Relaxed structures: Pnnm RuSb2(010) on Pnma YCuS2(100)

4 cells of RuSb2(010) on 3 of YCuS2(100), with [001] along [001]; the film is strained by −1.1% and −2.7% in the plane and +0.8% along its normal. The learned potential PET-MAD placed the film on the substrate, for up to three pairs of terminations. DFT then relaxed up to 6 Å on each side of the interface, with the rest of the substrate held and the rest of the film rigid, and the same atoms of each slab alone.

The interface (18 Cu, 28 Ru, 36 S, 56 Sb and 18 Y atoms), relaxed in r2SCAN+rVV10:
156
Lattice="0 6.2292 0 -11.7902 0 0 0 0 57.6" pbc="T T F"
S -8.839 4.713 7.252
S -4.909 4.713 7.252
S -0.979 4.713 7.252
Y -10.805 6.043 8.308
Y -6.875 6.043 8.308
Y -2.945 6.043 8.308
Cu -8.83 3.857 9.357
Cu -4.9 3.857 9.357
Cu -0.97 3.857 9.357
S -8.843 1.51 9.46
S -4.913 1.51 9.46
S -0.983 1.51 9.46
Cu -10.807 2.311 10.584
Cu -6.877 2.311 10.584
Cu -2.947 2.311 10.584
S -10.805 4.642 10.569
S -6.875 4.642 10.569
S -2.945 4.642 10.569
Y -8.842 6.207 11.793
Y -4.912 6.207 11.793
Y -0.982 6.207 11.793
S -10.808 1.491 12.725
S -6.878 1.491 12.725
S -2.948 1.491 12.725
S -8.843 4.606 13.956
S -4.913 4.606 13.956
S -0.983 4.606 13.956
Y -10.808 3.086 14.897
Y -6.878 3.086 14.897
Y -2.948 3.086 14.897
Cu -8.843 5.463 16.072
Cu -4.913 5.463 16.072
Cu -0.983 5.463 16.072
S -8.843 1.57 16.176
S -4.913 1.57 16.176
S -0.983 1.57 16.176
S -10.808 4.659 17.204
S -6.878 4.659 17.204
S -2.948 4.659 17.204
Cu -10.808 0.766 17.308
Cu -6.878 0.766 17.308
Cu -2.948 0.766 17.308
Y -8.843 3.143 18.483
Y -4.913 3.143 18.483
Y -0.983 3.143 18.483
S -10.808 1.623 19.424
S -6.878 1.623 19.424
S -2.948 1.623 19.424
S -8.843 4.738 20.655
S -4.913 4.738 20.655
S -0.983 4.738 20.655
Y -10.822 0.037 21.614
Y -6.897 0.026 21.566
Y -2.94 0.038 21.585
S -8.862 1.591 22.848
S -4.982 1.61 22.761
Cu -8.917 3.948 22.808
Cu -4.932 3.969 22.797
Cu -0.963 3.968 22.805
S -0.968 1.622 22.852
Cu -2.98 2.487 23.681
Cu -6.91 2.428 23.857
S -6.904 4.756 23.903
S -2.95 4.828 23.933
Cu -10.783 2.433 24.007
S -10.867 4.787 23.999
Y -4.938 0.113 25.05
Y -8.895 0.086 25.172
Y -1.066 0.384 25.344
S -3.245 1.854 25.826
S -6.886 1.67 26.038
S -10.694 1.672 26.164
Sb -7.862 4.936 27.993
Sb -1.895 4.962 28.007
Sb -1.787 1.784 28.28
Sb -7.741 1.869 28.487
Ru -9.595 0.28 29.24
Ru -3.659 0.233 29.307
Ru -9.622 3.428 29.265
Ru -3.624 3.429 29.268
Sb -11.566 4.976 30.099
Sb -5.627 4.952 30.05
Sb -11.483 1.848 30.211
Sb -5.458 1.847 30.204
Sb -8.592 0.284 31.586
Sb -2.677 0.296 31.628
Sb -8.598 3.427 31.596
Sb -2.67 3.421 31.609
Ru -6.701 1.856 32.511
Ru -6.699 4.967 32.506
Ru -0.801 4.974 32.539
Ru -0.789 1.857 32.57
Sb -10.711 0.299 33.511
Sb -4.816 0.299 33.511
Sb -10.711 3.414 33.511
Sb -4.816 3.414 33.511
Sb -7.768 1.863 34.956
Sb -1.873 1.863 34.956
Sb -7.768 4.977 34.956
Sb -1.873 4.977 34.956
Ru -9.662 0.305 35.92
Ru -3.767 0.305 35.92
Ru -9.662 3.419 35.92
Ru -3.767 3.419 35.92
Sb -11.553 1.866 36.889
Sb -5.657 1.866 36.889
Sb -11.553 4.981 36.889
Sb -5.657 4.981 36.889
Sb -8.602 0.309 38.327
Sb -2.707 0.309 38.327
Sb -8.602 3.423 38.327
Sb -2.707 3.423 38.327
Ru -6.711 1.86 39.297
Ru -0.816 1.86 39.297
Ru -6.711 4.975 39.297
Ru -0.816 4.975 39.297
Sb -10.711 0.299 40.261
Sb -4.816 0.299 40.261
Sb -10.711 3.414 40.261
Sb -4.816 3.414 40.261
Sb -7.768 1.863 41.706
Sb -1.873 1.863 41.706
Sb -7.768 4.977 41.706
Sb -1.873 4.977 41.706
Ru -9.662 0.305 42.671
Ru -3.767 0.305 42.671
Ru -9.662 3.419 42.671
Ru -3.767 3.419 42.671
Sb -11.553 1.866 43.639
Sb -5.657 1.866 43.639
Sb -11.553 4.981 43.639
Sb -5.657 4.981 43.639
Sb -8.602 0.309 45.077
Sb -2.707 0.309 45.077
Sb -8.602 3.423 45.077
Sb -2.707 3.423 45.077
Ru -6.724 1.865 46.049
Ru -0.828 1.865 46.049
Ru -6.724 4.979 46.049
Ru -0.828 4.979 46.049
Sb -10.726 0.312 46.981
Sb -4.831 0.312 46.981
Sb -10.726 3.426 46.981
Sb -4.831 3.426 46.981
Sb -7.785 1.865 48.495
Sb -1.89 1.865 48.495
Sb -7.785 4.979 48.495
Sb -1.89 4.979 48.495
Ru -9.744 0.307 49.297
Ru -3.849 0.307 49.297
Ru -9.744 3.422 49.297
Ru -3.849 3.422 49.297
Sb -11.532 1.862 50.476
Sb -5.637 1.862 50.476
Sb -11.532 4.976 50.476
Sb -5.637 4.976 50.476

The strained slab of Pnnm RuSb2(010) alone (28 Ru and 56 Sb atoms), relaxed in r2SCAN+rVV10:
84
Lattice="0 6.2292 0 -11.7902 0 0 0 0 35.84" pbc="T T F"
Sb -7.974 2.047 6.735
Sb -2.079 2.047 6.735
Sb -7.974 5.162 6.735
Sb -2.079 5.162 6.735
Ru -9.778 0.49 7.931
Ru -3.883 0.49 7.931
Ru -9.778 3.604 7.931
Ru -3.883 3.604 7.931
Sb -11.743 2.047 8.726
Sb -5.848 2.047 8.726
Sb -11.743 5.161 8.726
Sb -5.848 5.161 8.726
Sb -8.768 0.489 10.215
Sb -2.873 0.489 10.215
Sb -8.768 3.604 10.215
Sb -2.873 3.604 10.215
Ru -6.893 2.047 11.17
Ru -0.998 2.047 11.17
Ru -6.893 5.161 11.17
Ru -0.998 5.161 11.17
Sb -10.905 0.488 12.132
Sb -5.01 0.488 12.132
Sb -10.905 3.602 12.132
Sb -5.01 3.602 12.132
Sb -7.963 2.051 13.577
Sb -2.067 2.051 13.577
Sb -7.963 5.166 13.577
Sb -2.067 5.166 13.577
Ru -9.856 0.493 14.541
Ru -3.961 0.493 14.541
Ru -9.856 3.608 14.541
Ru -3.961 3.608 14.541
Sb -11.747 2.055 15.51
Sb -5.852 2.055 15.51
Sb -11.747 5.169 15.51
Sb -5.852 5.169 15.51
Sb -8.796 0.497 16.948
Sb -2.901 0.497 16.948
Sb -8.796 3.612 16.948
Sb -2.901 3.612 16.948
Ru -6.905 2.049 17.918
Ru -1.01 2.049 17.918
Ru -6.905 5.163 17.918
Ru -1.01 5.163 17.918
Sb -10.905 0.488 18.882
Sb -5.01 0.488 18.882
Sb -10.905 3.602 18.882
Sb -5.01 3.602 18.882
Sb -7.963 2.051 20.328
Sb -2.067 2.051 20.328
Sb -7.963 5.166 20.328
Sb -2.067 5.166 20.328
Ru -9.856 0.493 21.291
Ru -3.961 0.493 21.291
Ru -9.856 3.608 21.291
Ru -3.961 3.608 21.291
Sb -11.747 2.055 22.261
Sb -5.852 2.055 22.261
Sb -11.747 5.169 22.261
Sb -5.852 5.169 22.261
Sb -8.796 0.497 23.698
Sb -2.901 0.497 23.698
Sb -8.796 3.612 23.698
Sb -2.901 3.612 23.698
Ru -6.918 2.053 24.67
Ru -1.023 2.053 24.67
Ru -6.918 5.168 24.67
Ru -1.023 5.168 24.67
Sb -10.92 0.5 25.602
Sb -5.025 0.5 25.602
Sb -10.92 3.615 25.602
Sb -5.025 3.615 25.602
Sb -7.979 2.053 27.116
Sb -2.084 2.053 27.116
Sb -7.979 5.168 27.116
Sb -2.084 5.168 27.116
Ru -9.938 0.496 27.918
Ru -4.043 0.496 27.918
Ru -9.938 3.61 27.918
Ru -4.043 3.61 27.918
Sb -11.727 2.05 29.097
Sb -5.832 2.05 29.097
Sb -11.727 5.165 29.097
Sb -5.832 5.165 29.097
